Crystal record: LaInSe2 (R-3m)

This crystal was built from YInSe2 (R-3m; itself a constructed crystal) by replacing Y by La.

Method
We optimised the atoms and lattice with plane-wave PBEsol in VASP, keeping the symmetry. We then ran the hybrid HSE06 (VASP) on the result.

Computing times, on virtual CPUs of a shared AMD EPYC server
Method | k-points | One run
PBEsol (VASP) | 8×8×8 | 82 s on 1 CPU
r2SCAN (VASP) | 8×8×8 | 2.6 min on 1 CPU
HSE06 (VASP) | 5×5×5 | 5.6 min on 6 CPUs
M06-SX (VASP) | 5×5×5 | 9.9 min on 6 CPUs
One run is the wall time to compute the 4-atom cell from scratch, at fixed geometry with those k-points, plus any analysis of its bands, orbitals and charges, which differs between methods.

For the thermal conductivity, force constants were fitted to randomly displaced supercells, with k-meshes of their own, for the phonons' Boltzmann equation with three-phonon, four-phonon and isotope scattering. The crystal is perfect, ordered and at its 0 K volume, and conduction and scattering by electrons are left out. With PBEsol, half of about 90 measured crystals came within a fifth and nine in ten within a factor of 1.7, not counting the softest and most anharmonic, for which no value is given. Heat that tunnels between modes is added, by Wigner's formula. Where vibrations are sensitive to thermal motion, as here, PBEsol has typically come out a sixth too low. A random alloy can conduct several times less than an ordered one, and tens of times less if its masses differ widely.

Structure
The crystal is trigonal (R-3m). Its primitive cell in JSON:
{"lattice_angstrom": [[-4.3098, 0.0, 0.0], [2.1549, -3.7324, 0.0], [2.1549, 1.2441, 7.5304]], "species": ["Se", "Se", "La", "In"], "fractional": [[0.5202, 0.2601, 0.7802], [0.4798, 0.7399, 0.2198], [0.0, 0.0, 0.0], [0.0, 0.5, 0.5]]}

Stability
At 0 K, PBEsol finds no imaginary vibration at the zone centre.

Properties
Method | Band gap (eV) | Formation energy (eV/atom) | Volume per atom (Å³) | Mean lattice thermal conductivity at 300 K (W/(m K))
PBEsol | 0.85 | −1.303 | 30.28 | 0.94
HSE06 | 1.29 | n/a | n/a | n/a

In PBEsol the gap is indirect; the valence edge is mainly Se p and In s; the conduction edge is mainly La d.